Relaxed structures from a DFT study of iPrOH adsorbed on Si(100)-(2×1), with one Cl on each dimer atom

They can include metastable forms and reference structures, such as a clean host or a free molecule. Learned potentials proposed many of the starting structures, and made any amorphous part.

A slab (C3Cl8H24OSi56), relaxed in r2SCAN+rVV10 with the first 32 atoms held:
92
Lattice="10.8715 0 0 0 10.8715 0 0 0 32" pbc="T T F"
H 0.805 0.805 5.004
H 6.24 0.804 5
H 1.913 1.913 5.004
H 7.35 1.914 5
H 3.523 3.523 5.004
H 8.958 3.522 5
H 4.63 4.63 5.004
H 10.068 4.632 5
H 0.804 6.24 5
H 6.241 6.241 5.004
H 7.348 7.348 5.004
H 1.914 7.35 5
H 3.522 8.958 5
H 8.959 8.959 5.004
H 4.632 10.068 5
H 10.066 10.066 5.004
Si 0 0 5.927
Si 5.436 0 5.927
Si 2.718 2.718 5.927
Si 8.154 2.718 5.927
Si 0 5.436 5.927
Si 5.436 5.436 5.927
Si 2.718 8.154 5.927
Si 8.154 8.154 5.927
Si 4.077 1.359 7.286
Si 9.513 1.359 7.286
Si 1.359 4.077 7.286
Si 6.795 4.077 7.286
Si 4.077 6.795 7.286
Si 9.513 6.795 7.286
Si 1.359 9.513 7.286
Si 6.795 9.513 7.286
Si 8.132 0.022 8.643
Si 5.457 2.697 8.643
Si 10.85 2.74 8.642
Si 8.175 5.415 8.643
Si 2.696 5.458 8.643
Si 0.022 8.132 8.643
Si 5.414 8.176 8.642
Si 2.74 10.85 8.643
Si 1.36 1.359 9.921
Si 4.077 4.077 9.923
Si 6.794 6.795 9.922
Si 9.512 9.512 9.921
Si 6.794 1.359 10.077
Si 9.513 4.077 10.076
Si 1.36 6.796 10.077
Si 4.077 9.513 10.077
Si 0.001 -0.001 11.242
Si 2.718 2.717 11.244
Si 5.435 5.437 11.245
Si 8.153 8.154 11.244
Si 5.436 0 11.474
Si 8.153 2.719 11.471
Si 0.001 5.436 11.473
Si 2.72 8.154 11.475
Si 9.577 1.293 12.72
Si 4.012 1.425 12.726
Si 1.429 4.016 12.724
Si 6.73 4.143 12.723
Si 4.143 6.73 12.727
Si 9.447 6.861 12.723
Si 6.861 9.448 12.726
Si 1.294 9.579 12.724
Si 2.215 0.505 13.939
Si 0.504 2.215 13.926
Si 4.934 3.223 13.937
Si 3.224 4.934 13.944
Si 7.651 5.94 13.935
Si 5.94 7.651 13.939
Si 10.369 8.658 13.934
Si 8.658 10.368 13.937
Cl 2.7 0.016 15.879
Cl 5.434 2.724 15.87
Cl 10.843 2.705 15.863
Cl 2.726 5.391 15.883
Cl 8.151 5.44 15.87
Cl 5.442 8.143 15.875
Cl 10.868 8.16 15.868
Cl 8.165 10.862 15.874
H 10.861 5.459 17.324
H 1.246 3.725 18.161
C 0.142 5.324 18.406
H 9.652 3.639 18.518
O 1.339 4.567 18.618
H 1.257 7.155 18.606
H 8.899 5.201 18.852
H 10.388 7.326 18.9
C 9.807 4.612 18.994
C 0.38 6.675 19.043
H 9.954 4.45 20.063
H 0.554 6.557 20.115

A slab (C3Cl8H24OSi56), relaxed in r2SCAN+rVV10 with the first 32 atoms held:
92
Lattice="10.8715 0 0 0 10.8715 0 0 0 32" pbc="T T F"
H 0.805 0.805 5.004
H 6.24 0.804 5
H 1.913 1.913 5.004
H 7.35 1.914 5
H 3.523 3.523 5.004
H 8.958 3.522 5
H 4.63 4.63 5.004
H 10.068 4.632 5
H 0.804 6.24 5
H 6.241 6.241 5.004
H 7.348 7.348 5.004
H 1.914 7.35 5
H 3.522 8.958 5
H 8.959 8.959 5.004
H 4.632 10.068 5
H 10.066 10.066 5.004
Si 0 0 5.927
Si 5.436 0 5.927
Si 2.718 2.718 5.927
Si 8.154 2.718 5.927
Si 0 5.436 5.927
Si 5.436 5.436 5.927
Si 2.718 8.154 5.927
Si 8.154 8.154 5.927
Si 4.077 1.359 7.286
Si 9.513 1.359 7.286
Si 1.359 4.077 7.286
Si 6.795 4.077 7.286
Si 4.077 6.795 7.286
Si 9.513 6.795 7.286
Si 1.359 9.513 7.286
Si 6.795 9.513 7.286
Si 8.132 0.022 8.643
Si 5.458 2.696 8.643
Si 10.85 2.74 8.642
Si 8.176 5.414 8.643
Si 2.697 5.457 8.643
Si 0.022 8.132 8.643
Si 5.415 8.175 8.642
Si 2.74 10.85 8.643
Si 1.359 1.36 9.922
Si 4.077 4.075 9.923
Si 6.794 6.794 9.922
Si 9.512 9.512 9.921
Si 6.795 1.359 10.078
Si 9.513 4.077 10.077
Si 1.36 6.794 10.077
Si 4.078 9.513 10.076
Si 10.87 0.001 11.242
Si 2.718 2.717 11.246
Si 5.436 5.434 11.244
Si 8.152 8.154 11.243
Si 5.437 -0.001 11.474
Si 8.155 2.718 11.475
Si 0.001 5.434 11.473
Si 2.72 8.152 11.472
Si 9.58 1.294 12.726
Si 4.012 1.423 12.726
Si 1.424 4.01 12.727
Si 6.732 4.144 12.726
Si 4.147 6.731 12.724
Si 9.446 6.858 12.722
Si 6.86 9.446 12.726
Si 1.297 9.581 12.718
Si 2.218 0.499 13.942
Si 0.508 2.21 13.941
Si 4.936 3.219 13.937
Si 3.227 4.931 13.932
Si 7.651 5.942 13.94
Si 5.939 7.652 13.945
Si 10.369 8.659 13.923
Si 8.658 10.368 13.936
Cl 0.013 2.704 15.878
Cl 5.425 2.721 15.872
Cl 2.74 5.415 15.881
Cl 8.152 5.444 15.874
Cl 5.421 8.142 15.87
Cl 10.859 8.162 15.867
Cl 2.711 10.833 15.863
Cl 8.169 10.853 15.875
H 2.683 7.876 17.137
O 3.008 8.307 17.935
H 0.904 6.627 18.221
H 1.161 9.104 18.427
C 1.919 8.433 18.856
C 1.287 7.081 19.139
H 2.027 6.404 19.571
H 0.452 7.178 19.835
H 2.958 10.029 19.859
C 2.496 9.071 20.101
H 3.258 8.42 20.533
H 1.716 9.238 20.845

A slab (C3Cl8H24OSi56), relaxed in r2SCAN+rVV10 with the first 32 atoms held:
92
Lattice="10.8715 0 0 0 10.8715 0 0 0 32" pbc="T T F"
H 0.805 0.805 5.004
H 6.24 0.804 5
H 1.913 1.913 5.004
H 7.35 1.914 5
H 3.523 3.523 5.004
H 8.958 3.522 5
H 4.63 4.63 5.004
H 10.068 4.632 5
H 0.804 6.24 5
H 6.241 6.241 5.004
H 7.348 7.348 5.004
H 1.914 7.35 5
H 3.522 8.958 5
H 8.959 8.959 5.004
H 4.632 10.068 5
H 10.066 10.066 5.004
Si 0 0 5.927
Si 5.436 0 5.927
Si 2.718 2.718 5.927
Si 8.154 2.718 5.927
Si 0 5.436 5.927
Si 5.436 5.436 5.927
Si 2.718 8.154 5.927
Si 8.154 8.154 5.927
Si 4.077 1.359 7.286
Si 9.513 1.359 7.286
Si 1.359 4.077 7.286
Si 6.795 4.077 7.286
Si 4.077 6.795 7.286
Si 9.513 6.795 7.286
Si 1.359 9.513 7.286
Si 6.795 9.513 7.286
Si 8.133 0.022 8.643
Si 5.458 2.696 8.643
Si 10.85 2.74 8.643
Si 8.176 5.414 8.643
Si 2.697 5.457 8.643
Si 0.022 8.132 8.643
Si 5.414 8.175 8.643
Si 2.74 10.85 8.643
Si 1.359 1.359 9.923
Si 4.077 4.077 9.922
Si 6.795 6.795 9.922
Si 9.514 9.514 9.922
Si 6.796 1.359 10.078
Si 9.514 4.077 10.077
Si 1.36 6.795 10.077
Si 4.077 9.512 10.077
Si 0.001 0 11.246
Si 2.719 2.717 11.244
Si 5.437 5.435 11.244
Si 8.155 8.155 11.243
Si 5.437 -0.001 11.474
Si 8.155 2.717 11.474
Si 0.001 5.436 11.473
Si 2.718 8.154 11.475
Si 9.579 1.294 12.727
Si 4.012 1.424 12.724
Si 1.424 4.01 12.725
Si 6.731 4.142 12.723
Si 4.145 6.73 12.725
Si 9.449 6.862 12.722
Si 6.862 9.447 12.726
Si 1.294 9.579 12.727
Si 2.218 0.503 13.941
Si 0.506 2.213 13.941
Si 4.939 3.216 13.94
Si 3.227 4.928 13.931
Si 7.655 5.938 13.934
Si 5.943 7.648 13.938
Si 10.368 8.658 13.94
Si 8.657 10.369 13.941
Cl 2.717 0.008 15.874
Cl 0.013 2.711 15.877
Cl 5.417 2.734 15.877
Cl 2.721 5.437 15.871
Cl 8.164 5.438 15.865
Cl 5.444 8.139 15.875
Cl 10.865 8.16 15.875
Cl 8.157 10.866 15.874
H 5.522 5.388 17.41
H 3.77 4.189 18.244
C 5.393 5.247 18.494
H 3.755 6.661 18.611
O 4.597 4.079 18.723
H 7.193 4.081 18.672
H 5.343 7.369 18.922
H 7.416 5.816 18.97
C 6.743 4.969 19.117
C 4.727 6.481 19.079
H 6.63 4.796 20.19
H 4.573 6.349 20.152
